Relaxed structures: Cmce BaSiN2(010) on P43212 SiO2(100)

3 cells of BaSiN2(010) on 2 of SiO2(100), with [001] along [010]; the film is strained by +2.3% and −0.7% in the plane and −0.3% along its normal. The learned potential PET-MAD placed the film on the substrate, for up to three pairs of terminations. DFT then relaxed up to 6 Å on each side of the interface, with the rest of the substrate held and the rest of the film rigid, and the same atoms of each slab alone.

The interface (Ba48N96O120Si108), relaxed in r2SCAN+rVV10:
372
Lattice="7.5179 0 0 0 17.19 0 0 0 57.6" pbc="T T F"
O 2.363 1.646 7.226
O 2.363 10.241 7.226
O 0.344 5.317 8.515
O 0.344 13.912 8.515
Si 2.655 2.179 8.637
Si 2.655 10.774 8.637
O 3.985 3.268 8.745
O 3.985 11.864 8.745
O 1.492 2.935 9.508
O 1.492 11.53 9.508
Si 5.07 3.917 9.621
Si 0.487 4.215 9.56
Si 5.07 12.512 9.621
Si 0.487 12.81 9.56
O 3.174 1.035 9.763
O 6.514 3.356 9.788
O 3.174 9.63 9.763
O 6.514 11.95 9.788
O 4.632 5.143 10.512
O 4.632 13.738 10.512
O 1.018 8.228 10.67
O 1.018 16.823 10.67
Si 2.584 0.151 10.937
Si 2.584 8.746 10.937
O 0.75 4.811 11.093
O 6.08 7.23 11.136
O 3.426 7.381 11.11
O 0.75 13.406 11.093
O 6.08 15.825 11.136
O 3.426 15.976 11.11
Si 7.086 8.416 11.179
Si 7.086 17.011 11.179
Si 4.66 6.444 11.454
Si 4.66 15.039 11.454
O 6.59 1.172 11.779
O 6.59 9.767 11.779
O 2.537 0.893 12.374
O 2.537 9.488 12.374
Si 0.85 4.33 12.588
Si 0.85 12.925 12.588
O 4.608 2.448 12.902
O 2.175 3.454 12.933
O 4.608 11.043 12.902
O 2.175 12.049 12.933
Si 6.183 2.169 13.044
O 7.021 3.517 13.016
O 4.672 6.048 13.004
Si 6.183 10.764 13.044
O 7.021 12.111 13.016
O 4.672 14.643 13.004
Si 3.042 2.141 13.261
Si 3.042 10.736 13.261
O 0.903 5.67 13.479
O 0.903 14.265 13.479
O 6.575 1.347 14.35
O 6.575 9.942 14.35
Si 4.401 6.446 14.555
Si 4.401 15.041 14.555
O 2.878 1.724 14.803
Si 1.319 6.456 14.814
O 2.869 6.871 14.794
O 2.878 10.319 14.803
Si 1.319 15.051 14.814
O 2.869 15.466 14.794
O 5.306 7.718 14.938
O 0.436 7.793 14.856
O 5.306 16.313 14.938
O 0.436 16.388 14.856
Si 6.617 0.01 15.233
Si 6.617 8.605 15.233
O 4.783 5.174 15.46
O 4.783 13.769 15.46
O 1.024 5.569 16.126
O 1.024 14.164 16.126
Si 2.858 2.139 16.354
Si 2.858 10.734 16.354
O 1.547 3.026 16.648
O 1.547 11.62 16.648
O 4.195 2.951 16.73
O 4.195 11.546 16.73
O 6.638 0.425 16.783
O 6.628 3.872 16.792
Si 5.078 4.288 16.772
O 6.638 9.02 16.783
O 6.628 12.467 16.792
Si 5.078 12.883 16.772
Si 0.642 4.298 17.031
Si 0.642 12.893 17.031
O 2.817 0.802 17.236
O 2.817 9.397 17.236
O 4.701 5.1 18.109
O 4.701 13.694 18.109
Si 6.876 0 18.314
Si 6.876 8.595 18.314
O 0.88 4.723 18.562
O 3.323 7.248 18.615
O 0.89 8.17 18.553
Si 2.44 8.585 18.573
O 0.88 13.318 18.562
O 3.323 15.843 18.615
O 0.89 16.765 18.553
Si 2.44 17.18 18.573
O 5.971 7.323 18.697
O 5.971 15.918 18.697
Si 4.659 6.437 18.991
Si 4.659 15.032 18.991
O 6.494 1.272 19.219
O 6.494 9.867 19.219
O 2.735 0.877 19.885
O 2.735 9.472 19.885
Si 0.9 4.307 20.113
Si 0.9 12.902 20.113
O 2.212 3.421 20.407
O 2.212 12.016 20.407
Si 6.199 2.158 20.531
O 7.082 3.495 20.489
O 4.639 6.021 20.542
Si 6.199 10.753 20.531
O 7.082 12.09 20.489
O 4.639 14.616 20.542
O 4.649 2.574 20.551
O 4.649 11.169 20.551
Si 3.117 2.149 20.79
Si 3.117 10.744 20.79
O 0.942 5.644 20.995
O 0.942 14.239 20.995
O 6.537 9.806 21.812
O 6.49 1.496 21.944
O 2.882 15.795 21.894
O 0.347 16.579 21.858
Si 4.366 15.19 22.019
Si 4.445 6.259 22.129
Si 1.354 15.36 22.119
O 2.765 1.708 22.28
O 2.815 10.27 22.297
Si 1.343 6.339 22.388
O 2.915 6.742 22.431
O 5.33 16.393 22.443
O 5.419 7.482 22.545
O 0.541 7.737 22.516
Si 6.656 0.087 22.687
Si 6.648 8.514 22.783
O 4.732 4.869 22.911
O 4.493 13.96 23.046
Si 0.467 3.755 23.628
O 1.011 5.329 23.615
Si 2.867 10.954 23.751
O 1.303 15.115 23.751
Si 2.767 1.831 23.883
O 1.67 12.008 23.928
O 6.716 12.707 23.861
O 4.342 11.53 23.968
Si 5.127 12.941 24.136
O 6.964 0.437 24.204
O 4.184 2.544 24.248
Si 4.976 3.959 24.262
O 6.677 9.02 24.314
O 1.571 2.819 24.392
O 6.566 3.692 24.417
O 2.543 0.338 24.451
O 2.642 9.718 24.814
Si 0.495 12.691 24.901
Si 1.904 16.11 24.974
Si 2.438 8.211 25.19
O 3.677 7.297 25.28
O 4.437 4.797 25.531
O 6.188 6.744 25.54
O 5.67 15.879 25.49
O 1.035 7.745 25.648
O 4.864 13.425 25.638
Si 6.911 8.202 25.726
O 3.083 15.309 25.687
Si 6.747 17.082 25.765
O 0.713 16.367 26.023
Si 4.743 6.279 26.126
Si 4.58 14.939 26.232
O 6.361 0.94 26.855
O 6.59 8.958 27.039
O 4.49 6.419 27.653
O 4.657 14.94 27.793
Ba 6.235 1.867 29.225
Ba 6.116 7.848 29.35
Ba 3.31 5.038 29.493
Ba 6.121 13.64 29.463
Ba 3.237 16.282 29.456
Ba 3.18 10.697 29.594
N 3.486 2.038 30.338
N 5.936 4.905 30.351
N 3.439 7.873 30.376
N 5.872 10.688 30.399
N 3.447 13.472 30.408
N 5.924 16.406 30.394
N 0.958 3.5 30.517
N 0.94 6.369 30.541
N 0.929 0.636 30.557
N 0.921 9.258 30.59
N 0.925 12.088 30.575
N 0.933 14.96 30.575
Si 1.819 2.063 30.903
Si 0.077 4.923 30.904
Si 1.779 7.816 30.94
Si 0.023 10.678 30.952
Si 1.784 13.52 30.967
Si 0.067 16.395 30.957
Si 3.929 2.063 32.045
Si 5.487 4.919 32.052
Si 3.895 7.808 32.067
Si 5.444 10.667 32.107
Si 3.891 13.514 32.101
Si 5.473 16.398 32.085
N 2.258 2.076 32.649
N 4.693 3.501 32.625
N 4.684 6.357 32.582
N 4.686 14.956 32.63
N 4.684 0.633 32.657
N 7.149 4.928 32.66
N 2.23 7.779 32.687
N 4.663 9.232 32.671
N 7.11 10.669 32.7
N 4.656 12.086 32.698
N 2.225 13.535 32.712
N 7.138 16.394 32.702
Ba 7.098 2.07 33.272
Ba 2.29 4.923 33.305
Ba 7.077 7.79 33.288
Ba 7.081 13.532 33.326
Ba 2.286 16.391 33.32
Ba 2.252 10.652 33.351
Ba 3.309 2.053 35.287
Ba 6.066 4.937 35.287
Ba 3.309 7.783 35.287
Ba 6.066 10.667 35.287
Ba 3.309 13.513 35.287
Ba 6.066 16.397 35.287
N 5.961 2.056 35.989
N 3.413 4.931 35.991
N 5.961 7.786 35.989
N 3.413 10.661 35.991
N 5.961 13.516 35.989
N 3.413 16.391 35.991
N 0.929 0.631 36.071
N 0.926 3.496 36.072
N 0.929 6.361 36.071
N 0.926 9.226 36.072
N 0.929 12.091 36.071
N 0.926 14.956 36.072
Si 0.11 2.063 36.595
Si 1.746 4.928 36.597
Si 0.11 7.793 36.595
Si 1.746 10.658 36.597
Si 0.11 13.523 36.595
Si 1.746 16.388 36.597
Si 5.505 2.062 37.709
Si 3.869 4.929 37.709
Si 5.505 7.792 37.709
Si 3.869 10.659 37.709
Si 5.505 13.522 37.709
Si 3.869 16.389 37.709
N 4.687 0.63 38.235
N 4.687 3.495 38.232
N 4.687 6.36 38.235
N 4.687 9.225 38.232
N 4.687 12.09 38.235
N 4.687 14.955 38.232
N 7.172 2.067 38.313
N 2.203 4.925 38.315
N 7.172 7.797 38.313
N 2.203 10.655 38.315
N 7.172 13.527 38.313
N 2.203 16.385 38.315
Ba 2.305 2.078 39.017
Ba 7.067 4.919 39.016
Ba 2.305 7.808 39.017
Ba 7.067 10.649 39.016
Ba 2.305 13.538 39.017
Ba 7.067 16.379 39.016
Ba 6.066 2.072 40.956
Ba 3.309 4.918 40.957
Ba 6.066 7.802 40.956
Ba 3.309 10.648 40.957
Ba 6.066 13.532 40.956
Ba 3.309 16.378 40.957
N 0.926 0.631 41.741
N 3.413 2.066 41.66
N 0.929 3.496 41.74
N 5.961 4.921 41.659
N 0.926 6.361 41.741
N 3.413 7.796 41.66
N 0.929 9.226 41.74
N 5.961 10.651 41.659
N 0.926 12.091 41.741
N 3.413 13.526 41.66
N 0.929 14.956 41.74
N 5.961 16.381 41.659
Si 1.746 2.063 42.266
Si 0.11 4.928 42.264
Si 1.746 7.793 42.266
Si 0.11 10.658 42.264
Si 1.746 13.523 42.266
Si 0.11 16.388 42.264
Si 3.869 2.064 43.378
Si 5.505 4.927 43.378
Si 3.869 7.794 43.378
Si 5.505 10.657 43.378
Si 3.869 13.524 43.378
Si 5.505 16.387 43.378
N 4.687 0.63 43.902
N 4.687 3.495 43.905
N 4.687 6.36 43.902
N 4.687 9.225 43.905
N 4.687 12.09 43.902
N 4.687 14.955 43.905
N 2.203 2.06 43.985
N 7.172 4.932 43.982
N 2.203 7.79 43.985
N 7.172 10.662 43.982
N 2.203 13.52 43.985
N 7.172 16.392 43.982
Ba 7.067 2.054 44.686
Ba 2.305 4.943 44.687
Ba 7.067 7.784 44.686
Ba 2.305 10.673 44.687
Ba 7.067 13.514 44.686
Ba 2.305 16.403 44.687
Ba 3.333 2.069 46.626
Ba 6.051 4.927 46.626
Ba 3.333 7.799 46.626
Ba 6.051 10.657 46.626
Ba 3.333 13.529 46.626
Ba 6.051 16.387 46.626
N 5.98 2.066 47.335
N 3.405 4.932 47.336
N 5.98 7.795 47.335
N 3.405 10.662 47.336
N 5.98 13.525 47.335
N 3.405 16.392 47.336
N 0.93 0.63 47.376
N 0.935 3.497 47.38
N 0.93 6.36 47.376
N 0.935 9.227 47.38
N 0.93 12.09 47.376
N 0.935 14.957 47.38
Si 0.128 2.065 47.916
Si 1.74 4.931 47.917
Si 0.128 7.795 47.916
Si 1.74 10.661 47.917
Si 0.128 13.525 47.916
Si 1.74 16.391 47.917
Si 5.551 2.063 49.074
Si 3.834 4.93 49.075
Si 5.551 7.793 49.074
Si 3.834 10.66 49.075
Si 5.551 13.523 49.074
Si 3.834 16.39 49.075
N 4.694 0.63 49.532
N 4.691 3.495 49.529
N 4.694 6.36 49.532
N 4.691 9.225 49.529
N 4.694 12.09 49.532
N 4.691 14.955 49.529
N 7.231 2.063 49.643
N 2.153 4.931 49.645
N 7.231 7.793 49.643
N 2.153 10.661 49.645
N 7.231 13.523 49.643
N 2.153 16.391 49.645
Ba 2.441 2.063 50.32
Ba 6.949 4.929 50.312
Ba 2.441 7.793 50.32
Ba 6.949 10.659 50.312
Ba 2.441 13.523 50.32
Ba 6.949 16.389 50.312
